Relaxed structures: Pm-3n Nb3Ge(100) on Pnma Ba3GeO(010)

2 cells of Nb3Ge(100) on 1 of Ba3GeO(010), with [01-1] along [001]; the film is strained by +4.5% and +3.4% in the plane and −2.5% along its normal. The learned potential PET-MAD placed the film on the substrate, for up to three pairs of terminations. DFT then relaxed up to 6 Å on each side of the interface, with the rest of the substrate held and the rest of the film rigid, and the same atoms of each slab alone.

The interface (30 Ba, 20 Ge, 30 Nb and 10 O atoms), relaxed in r2SCAN+rVV10:
90
Lattice="7.5074 0 0 0 7.5859 0 0 0 53.76" pbc="T T F"
Ba 5.199 1.669 7.235
O 4.145 3.684 7.173
Ba 5.694 5.381 7.343
Ba 2.91 3.92 9.313
Ba 0.664 0.147 9.493
Ge 7.208 3.423 9.471
Ge 3.862 7.307 9.569
Ba 5.333 1.646 11.725
Ba 5.843 5.399 11.7
O 3.684 3.782 12.15
O 0.057 7.572 12.055
Ba 1.61 2.164 12.545
Ba 2.143 5.957 12.545
Ge 3.682 0.236 14.818
Ba 4.296 3.687 14.818
Ge 0.071 4.029 14.818
Ba 6.965 7.48 14.818
Ba 1.61 2.164 17.091
Ba 2.143 5.957 17.091
O 0 0 17.493
O 3.754 3.793 17.493
Ba 5.364 1.629 17.896
Ba 5.897 5.422 17.896
Ba 0.542 0.106 20.169
Ge 7.436 3.557 20.169
Ba 3.212 3.899 20.169
Ge 3.825 7.35 20.169
Ba 5.364 1.629 22.441
Ba 5.897 5.422 22.441
O 0 0 22.844
O 3.754 3.793 22.844
Ba 1.61 2.164 23.246
Ba 2.143 5.957 23.246
Ge 3.682 0.236 25.519
Ba 4.296 3.687 25.519
Ge 0.071 4.029 25.519
Ba 6.965 7.48 25.519
Ba 1.61 2.164 27.792
Ba 2.143 5.957 27.792
O 7.463 0.069 28.222
O 3.734 3.868 28.231
Ba 5.352 1.798 28.504
Ba 5.853 5.529 28.455
Ge 0.117 3.664 30.404
Ge 3.719 7.411 30.43
Ba 0.172 0.21 30.848
Ba 3.319 4.112 30.977
Ba 6.465 4.725 33.207
Ba 2.979 1.112 33.262
O 4.49 3.153 33.876
Nb 3.671 3.972 35.523
Nb 7.425 0.203 35.641
Nb 5.553 2.111 35.595
Ge 0.843 3.058 35.595
Ge 4.587 6.826 35.614
Nb 1.717 5.938 35.656
Nb 2.694 1.142 36.673
Nb 6.481 4.991 36.666
Nb 5.542 0.256 38.016
Nb 7.383 2.084 38.02
Ge 4.579 3.076 38.016
Nb 1.785 4.071 38.021
Nb 3.605 5.883 38.038
Ge 0.82 6.876 38.072
Nb 2.704 1.175 39.239
Nb 6.462 4.971 39.24
Nb 7.385 0.251 40.5
Nb 5.523 2.114 40.502
Ge 0.827 3.082 40.501
Nb 3.631 4.044 40.5
Nb 1.769 5.907 40.502
Ge 4.581 6.874 40.501
Nb 2.703 1.182 41.763
Nb 6.456 4.975 41.763
Ge 4.576 3.08 42.929
Ge 0.822 6.873 42.929
Nb 5.535 0.258 43.038
Nb 7.375 2.115 43.036
Nb 1.782 4.051 43.038
Nb 3.621 5.908 43.036
Nb 2.704 1.187 44.341
Nb 6.457 4.98 44.341
Nb 7.431 0.212 45.423
Nb 5.485 2.154 45.418
Nb 3.677 4.005 45.423
Nb 1.731 5.947 45.418
Ge 0.821 3.079 45.524
Ge 4.575 6.872 45.524
Nb 2.701 1.176 46.68
Nb 6.454 4.969 46.68

The strained slab of Pm-3n Nb3Ge(100) alone (10 Ge and 30 Nb atoms), relaxed in r2SCAN+rVV10:
40
Lattice="7.5074 0 0 0 7.5859 0 0 0 25.6" pbc="T T F"
Ge 0.722 3.17 7.265
Ge 4.476 6.963 7.265
Nb 7.346 0.277 7.355
Nb 5.357 2.272 7.353
Nb 3.592 4.07 7.355
Nb 1.603 6.065 7.353
Nb 2.599 1.273 8.211
Nb 6.353 5.066 8.211
Nb 5.444 0.364 9.687
Nb 7.268 2.191 9.692
Nb 1.69 4.157 9.687
Nb 3.514 5.984 9.692
Ge 4.482 3.177 9.759
Ge 0.729 6.969 9.759
Nb 2.604 1.28 10.9
Nb 6.357 5.072 10.9
Nb 7.287 0.348 12.158
Nb 5.426 2.21 12.16
Ge 0.73 3.178 12.159
Nb 3.533 4.141 12.158
Nb 1.672 6.003 12.16
Ge 4.483 6.971 12.159
Nb 2.605 1.278 13.421
Nb 6.359 5.071 13.421
Ge 4.479 3.177 14.587
Ge 0.725 6.97 14.587
Nb 5.438 0.354 14.696
Nb 7.277 2.211 14.694
Nb 1.684 4.147 14.696
Nb 3.524 6.004 14.694
Nb 2.606 1.283 15.999
Nb 6.36 5.076 15.999
Nb 7.333 0.309 17.081
Nb 5.387 2.251 17.076
Nb 3.58 4.102 17.081
Nb 1.633 6.044 17.076
Ge 0.723 3.175 17.182
Ge 4.477 6.968 17.182
Nb 2.603 1.273 18.338
Nb 6.357 5.066 18.338

The interface (30 Ba, 20 Ge, 30 Nb and 10 O atoms), relaxed in r2SCAN+rVV10:
90
Lattice="7.5074 0 0 0 7.5859 0 0 0 51.2" pbc="T T F"
O 4.145 3.684 6.589
Ba 5.199 1.669 6.651
Ba 5.694 5.381 6.759
Ba 2.91 3.92 8.729
Ba 0.664 0.147 8.909
Ge 7.208 3.423 8.887
Ge 3.862 7.307 8.986
Ba 5.333 1.646 11.141
Ba 5.843 5.399 11.117
O 0.057 7.572 11.471
O 3.684 3.782 11.566
Ba 1.61 2.164 11.962
Ba 2.143 5.957 11.962
Ge 3.682 0.236 14.234
Ba 4.296 3.687 14.234
Ge 0.071 4.029 14.234
Ba 6.965 7.48 14.234
Ba 1.61 2.164 16.507
Ba 2.143 5.957 16.507
O 0 0 16.909
O 3.754 3.793 16.909
Ba 5.364 1.629 17.312
Ba 5.897 5.422 17.312
Ba 0.542 0.106 19.585
Ge 7.436 3.557 19.585
Ba 3.212 3.899 19.585
Ge 3.825 7.35 19.585
Ba 5.364 1.629 21.857
Ba 5.897 5.422 21.857
O 0 0 22.26
O 3.754 3.793 22.26
Ba 1.61 2.164 22.662
Ba 2.143 5.957 22.662
Ge 3.682 0.236 24.935
Ba 4.296 3.687 24.935
Ge 0.071 4.029 24.935
Ba 6.965 7.48 24.935
Ba 1.61 2.164 27.208
Ba 2.143 5.957 27.208
O 3.717 3.808 27.603
O 0.009 7.576 27.626
Ba 5.357 1.633 28.001
Ba 5.893 5.388 28.027
Ge 3.813 7.297 30.125
Ge 7.325 3.379 30.324
Ba 0.709 0.187 30.357
Ba 2.907 4.101 30.378
Ba 4.832 1.982 32.134
Ba 5.993 5.679 32.132
O 3.645 4.711 32.776
Nb 0.459 2.602 33.217
Nb 2.793 6.607 33.413
Nb 0.165 0.042 34.708
Nb 3.675 4.007 34.701
Ge 0.944 4.749 34.788
Ge 4.745 0.538 34.866
Nb 2.129 1.782 34.925
Nb 5.793 5.581 35.073
Nb 6.571 2.767 35.638
Nb 2.858 6.425 35.946
Nb 7.503 5.654 37.244
Ge 0.895 0.869 37.282
Nb 3.742 1.835 37.255
Nb 1.861 3.664 37.287
Ge 4.647 4.591 37.328
Nb 5.664 7.493 37.325
Nb 6.547 2.768 38.454
Nb 2.823 6.561 38.534
Ge 4.666 0.874 39.756
Nb 1.861 1.839 39.758
Nb 3.721 3.709 39.754
Ge 0.912 4.667 39.756
Nb 5.615 5.632 39.758
Nb 7.475 7.502 39.754
Nb 6.54 2.772 41.036
Nb 2.787 6.565 41.036
Ge 0.909 0.878 42.166
Ge 4.662 4.671 42.166
Nb 3.718 1.834 42.269
Nb 1.858 3.711 42.269
Nb 7.472 5.627 42.269
Nb 5.611 7.504 42.269
Nb 6.55 2.77 43.684
Nb 2.796 6.563 43.684
Nb 1.825 1.76 44.578
Nb 3.77 3.78 44.578
Nb 5.579 5.553 44.578
Nb 0.016 7.573 44.578
Ge 4.671 0.875 44.658
Ge 0.917 4.668 44.658

The strained slab of Pm-3n Nb3Ge(100) alone (10 Ge and 30 Nb atoms), relaxed in r2SCAN+rVV10:
40
Lattice="7.5074 0 0 0 7.5859 0 0 0 25.6" pbc="T T F"
Nb 6.976 2.362 7.236
Nb 2.37 6.963 7.236
Ge 4.672 0.868 8.397
Ge 0.918 4.661 8.39
Nb 3.79 3.705 8.546
Nb 5.554 5.616 8.547
Nb 1.843 1.805 8.587
Nb 7.499 7.517 8.586
Nb 6.492 2.835 9.568
Nb 2.852 6.486 9.568
Nb 3.722 1.856 10.931
Nb 1.881 3.692 10.933
Nb 7.462 5.631 10.932
Nb 5.621 7.467 10.931
Ge 0.917 0.869 11.01
Ge 4.672 4.662 10.982
Nb 6.555 2.758 12.198
Nb 2.786 6.564 12.197
Ge 4.669 0.865 13.429
Nb 1.864 1.83 13.431
Nb 3.724 3.7 13.428
Ge 0.915 4.658 13.429
Nb 5.618 5.623 13.431
Nb 7.478 7.493 13.428
Nb 6.544 2.763 14.709
Nb 2.79 6.556 14.709
Ge 0.912 0.869 15.839
Ge 4.665 4.662 15.839
Nb 3.721 1.825 15.943
Nb 1.861 3.703 15.942
Nb 7.475 5.618 15.943
Nb 5.614 7.496 15.942
Nb 6.553 2.761 17.357
Nb 2.799 6.554 17.357
Ge 4.674 0.867 18.332
Nb 1.829 1.751 18.251
Nb 3.773 3.772 18.251
Ge 0.92 4.66 18.332
Nb 5.582 5.544 18.251
Nb 0.019 7.565 18.251
